Relaxed surfaces of AlC3Si3N (P3m1)

Miller indices refer to the conventional cell with roughly a = 3.1 Å, c = 10.1 Å. A slab's termination, or an adsorbate's site, needn't be the most stable one. Unless it was free, the lattice is the bulk crystal's, which may come from another functional.

A (11-20) slab (7 Al, 21 C, 7 N and 21 Si atoms), relaxed in r2SCAN:
56
Lattice="5.3346 0 0 0 10.1002 0 0 0 23.1597" pbc="T T F"
C 1.783 4.46 6.941
C 0.006 1.928 6.967
C 3.546 6.942 7.005
N 1.741 9.323 6.98
Al 0.153 0.085 7.122
Si 1.573 2.701 7.188
Si 3.37 5.191 7.216
Si 1.954 7.683 7.178
Al 2.677 0.002 8.433
Si 4.446 2.556 8.443
Si 0.9 5.089 8.442
C 2.676 1.961 8.472
C 4.47 4.464 8.491
C 0.881 6.987 8.497
Si 4.456 7.598 8.462
N 4.442 9.379 8.476
Al 0.003 0.007 10.041
C 5.319 1.98 10.035
Si 1.763 2.575 10.049
C 1.776 4.49 10.033
C 3.576 7.015 10.042
N 1.789 9.393 10.03
Si 3.559 5.096 10.052
Si 1.798 7.612 10.052
Al 2.67 0.002 11.58
C 2.667 1.972 11.58
Si 4.447 2.569 11.58
C 4.456 4.483 11.58
Si 0.9 5.09 11.58
C 0.897 7.009 11.58
Si 4.454 7.607 11.58
N 4.452 9.391 11.58
Al 0.003 0.007 13.119
C 5.319 1.98 13.124
Si 1.763 2.575 13.111
C 1.776 4.49 13.127
Si 3.559 5.096 13.108
C 3.576 7.015 13.118
Si 1.798 7.612 13.107
N 1.789 9.393 13.13
Al 2.677 0.002 14.727
C 2.676 1.961 14.688
Si 4.446 2.556 14.717
C 4.47 4.464 14.669
Si 0.9 5.089 14.718
C 0.881 6.987 14.663
Si 4.456 7.598 14.698
N 4.442 9.379 14.683
Si 3.37 5.191 15.944
Al 0.153 0.085 16.038
Si 1.573 2.701 15.972
Si 1.954 7.683 15.982
C 0.006 1.928 16.192
C 1.783 4.46 16.219
C 3.546 6.942 16.154
N 1.741 9.323 16.18

A (10-10) slab (4 Al, 12 C, 4 N and 12 Si atoms), relaxed in r2SCAN with the first 12 atoms held:
32
Lattice="3.0799 0 0 0 10.1002 0 0 0 23.7" pbc="T T F"
Si 0 2.575 10.516
C 0 4.489 10.516
Si 0 7.61 10.516
N 0 9.394 10.516
Si 1.54 5.097 11.405
C 1.54 7.014 11.405
Al 0 0.008 12.295
C 0 1.978 12.295
Si 1.54 2.575 13.184
C 1.54 4.489 13.184
Si 1.54 7.61 13.184
N 1.54 9.394 13.184
C 0 1.821 7.125
Al 0 10.086 7.078
N 1.54 9.165 7.661
Si 1.54 2.565 7.752
C 1.54 4.461 7.921
Si 1.54 7.4 7.905
Si 0 5.034 8.694
C 0 6.936 8.774
Al 1.54 0.027 9.592
C 1.54 1.989 9.66
Si 0 5.167 14.019
C 0 7.014 14.069
C 1.54 1.939 15.021
Al 1.54 10.003 15.059
Si 0 2.644 15.606
N 0 9.393 15.791
Si 0 7.701 15.94
C 0 4.423 15.965
Si 1.54 5.265 16.538
C 1.54 6.972 16.609

A (10-12) slab (5 Al, 15 C, 5 N and 15 Si atoms), relaxed in r2SCAN with the first 15 atoms held:
40
Lattice="3.0799 0 0 0 11.4224 0 0 0 25.6447" pbc="T T F"
Si 0 5.068 10.776
Si 1.54 10.793 10.783
Al 1.54 7.693 11.157
C 1.54 4.126 11.284
N 0 6.646 11.609
C 1.54 1.063 11.677
C 1.54 9.435 12.077
Si 0 1.185 12.747
Si 1.54 3.822 13.134
Si 0 9.547 13.142
Al 0 6.447 13.515
C 0 2.881 13.642
N 1.54 5.4 13.968
C 0 11.24 14.036
C 0 8.189 14.435
C 1.54 2.742 7.369
C 1.54 1.367 7.527
Si 0 3.544 8.087
Si 1.54 6.276 8.164
Si 0 0.816 8.43
C 0 5.296 8.859
Al 0 8.866 8.95
N 1.54 7.898 9.265
C 0 2.336 9.528
C 0 10.709 9.605
Si 1.54 2.461 10.486
Si 1.54 11.414 15.116
Si 0 2.55 15.494
Si 1.54 8.3 15.518
Al 1.54 5.108 15.828
C 1.54 1.65 15.996
N 0 4.158 16.273
C 1.54 9.956 16.428
C 1.54 6.921 16.829
Si 0 10.412 17.356
Si 0 6.483 17.768
Si 1.54 1.437 17.982
C 0 0.483 18.229
Al 0 3.92 18.268
N 1.54 3.049 18.615

A (0001) slab (2 Al, 6 C, 2 N and 6 Si atoms), relaxed in r2SCAN with the first 8 atoms held:
16
Lattice="3.0799 0 0 -1.54 2.6673 0 0 0 32.1505" pbc="T T F"
C 1.54 0.889 11.996
Si 0 1.778 12.591
N 0 1.778 14.376
Al 0 0 15.09
C 0 0 17.06
Si 0 1.778 17.657
C 0 1.778 19.571
Si 1.54 0.889 20.179
C 0 0 7.124
Si 0 1.778 7.489
C 0 1.778 9.49
Si 1.54 0.889 10.069
C 1.54 0.889 22.1
Si 0 1.778 22.688
N 0 1.778 24.481
Al 0 0 25.234
